Relaxed structures from a DFT study of interstitial H in amorphous InGaZnO4 of low density (4.75 g/cm³)

They can include metastable forms and reference structures, such as a clean host or a free molecule. Learned potentials proposed many of the starting structures, and made any amorphous part.

A periodic cell (Ga24HIn24O96Zn24, charge -1), relaxed in HSE06:
169
Lattice="13.9184 0 0 0 13.9184 0 0 0 13.9184" pbc="T T T"
O 4.209 0.509 0.005
O 6.42 2.167 0.13
In 13.116 4.266 0.061
O 2.018 6.689 0.231
Ga 10.355 10.709 0.416
O 12.229 11.504 0.435
O 9.756 12.503 0.513
O 0.568 0.281 0.646
O 13.316 8.681 0.641
O 5.936 11.818 0.576
In 0.365 10.497 0.797
In 6.1 0.123 0.944
O 11.461 0.653 0.975
O 9.053 2.774 1.009
O 6.588 5.151 1.188
O 10.466 7.047 1.258
In 7.104 10.353 1.319
O 13.351 5.712 1.505
Ga 13.164 1.118 1.596
O 12.76 2.901 1.608
Zn 7.324 3.393 1.595
In 0.684 7.312 1.678
O 4.643 7.863 1.671
O 7.475 8.438 1.863
O 2.434 12.407 1.934
Zn 9.775 13.834 1.95
In 10.749 2.833 2.09
O 1.937 9.163 2.121
O 10.368 10.049 2.171
O 7.793 0.302 2.306
Zn 11.735 5.989 2.396
In 6.326 6.764 2.433
Zn 12.003 11.435 2.395
In 9.373 8.005 2.703
Ga 3.604 8.796 2.815
O 13.853 11.075 2.752
O 5.3 13.288 2.905
O 7.837 11.425 2.995
Ga 3.867 12.189 3.04
O 10.705 12.523 3.238
O 13.421 0.508 3.295
O 10.852 4.475 3.295
O 4.56 10.438 3.338
O 10.299 1.33 3.537
O 7.348 3.238 3.534
In 0.838 12.856 3.519
Ga 7.023 12.981 3.502
O 8.291 6.259 3.616
O 0.025 7.828 3.67
Zn 0.805 9.563 3.718
Ga 9.532 11.017 3.708
O 5.502 5.741 4.041
O 10.955 7.019 4.022
In 8.377 1.644 4.24
O 9.078 9.261 4.309
Ga 9.858 5.543 4.36
O 3.552 8.098 4.523
O 2.731 12.649 4.503
In 11.77 13.815 4.543
Zn 12.367 8.072 4.676
In 7.132 4.746 4.927
Ga 5.299 9.952 5.02
O 7.456 13.859 5.011
O 13.382 12.551 5.104
O 6.313 8.411 5.259
O 1.339 10.213 5.472
O 9.946 11.43 5.47
O 6.848 10.855 5.649
In 5.013 6.781 5.739
Ga 7.921 9.248 5.703
O 9.125 4.815 5.858
O 12.181 9.476 5.907
Ga 2.643 11.533 5.922
O 7.77 2.351 6.203
O 4.009 10.344 6.225
Zn 13.439 10.986 6.183
O 10.825 0.334 6.292
In 2.57 8.659 6.314
Ga 10.631 10.121 6.579
O 6.359 5.509 6.74
In 6.889 0.623 6.942
Zn 9.766 12.756 6.886
O 9.119 9.139 7.093
O 5.382 12.967 7.09
O 3.754 7.274 7.236
Ga 6.744 11.732 7.272
In 8.872 3.564 7.466
O 2.32 12.129 7.601
O 8.058 12.968 7.669
Zn 11.28 1.134 7.912
O 13.664 11.182 8.054
O 10.641 11.296 8.086
Zn 3.857 13.077 8.144
O 1.979 9.082 8.253
O 10.269 2.577 8.502
O 7.024 10.46 8.559
Ga 1.408 10.776 8.624
O 6.151 1.254 8.736
Zn 6.378 5.475 8.675
Zn 8.978 10.232 8.769
Zn 3.642 8.223 9.018
Zn 12.343 12.163 9.038
O 7.722 3.874 9.141
O 12.321 0.242 9.191
O 5.077 4.132 9.395
H 12.682 5.935 9.362
Ga 6.292 2.818 9.654
O 3.677 13.904 9.829
O 4.345 9.88 9.876
O 4.552 6.887 10.09
Ga 6.029 10.476 10.095
Zn 5.72 0.037 10.191
O 0.668 2.11 10.204
O 7.211 6.525 10.192
Zn 2.438 1.361 10.417
Zn 10.073 2.943 10.412
O 1.757 11.102 10.392
Ga 12.84 1.471 10.465
O 9.571 9.823 10.52
O 9.993 4.915 10.726
O 12.011 3.058 10.831
O 12.547 11.224 10.756
O 6.174 12.184 10.788
In 3.983 4.966 10.885
In 12.032 5.353 10.854
O 2.043 5.576 10.903
Zn 2.707 12.653 10.982
Ga 5.894 7.512 11.135
Ga 8.423 5.628 11.205
O 6.034 1.814 11.284
O 6.697 9.185 11.302
Ga 10.902 10.81 11.289
O 3.099 2.901 11.369
In 1.068 3.804 11.389
Zn 3.267 10.063 11.533
Zn 0.268 10.642 11.574
O 0.007 8.682 11.836
O 10.238 12.43 11.842
O 9.083 2.06 11.902
O 1.955 0.213 12.103
O 12.862 0.476 12.079
In 8.635 8.927 12.119
O 13.697 5.282 12.223
In 1.36 7.094 12.189
O 11.61 6.987 12.323
O 3.035 8.382 12.292
O 3.734 11.803 12.431
Ga 7.452 1.617 12.533
O 7.693 4.479 12.46
O 8.853 6.949 12.562
Zn 5.614 12.151 12.636
O 4.745 4.364 12.769
O 10.957 9.646 12.85
Ga 0.502 1.029 12.891
In 4.501 2.303 12.863
O 5.644 6.939 12.872
Ga 12.464 8.461 12.922
Zn 8.594 12.479 12.87
O 7.179 13.727 12.96
O 0.564 2.831 13.163
Zn 9.425 3.502 13.181
O 1.141 11.45 13.18
Ga 6.253 5.25 13.337
In 11.566 13.261 13.277
Ga 10.371 6.357 13.513
O 8.499 10.374 13.611
O 10.957 4.596 13.653
Zn 3.855 7.505 13.821
In 2.557 12.979 13.848
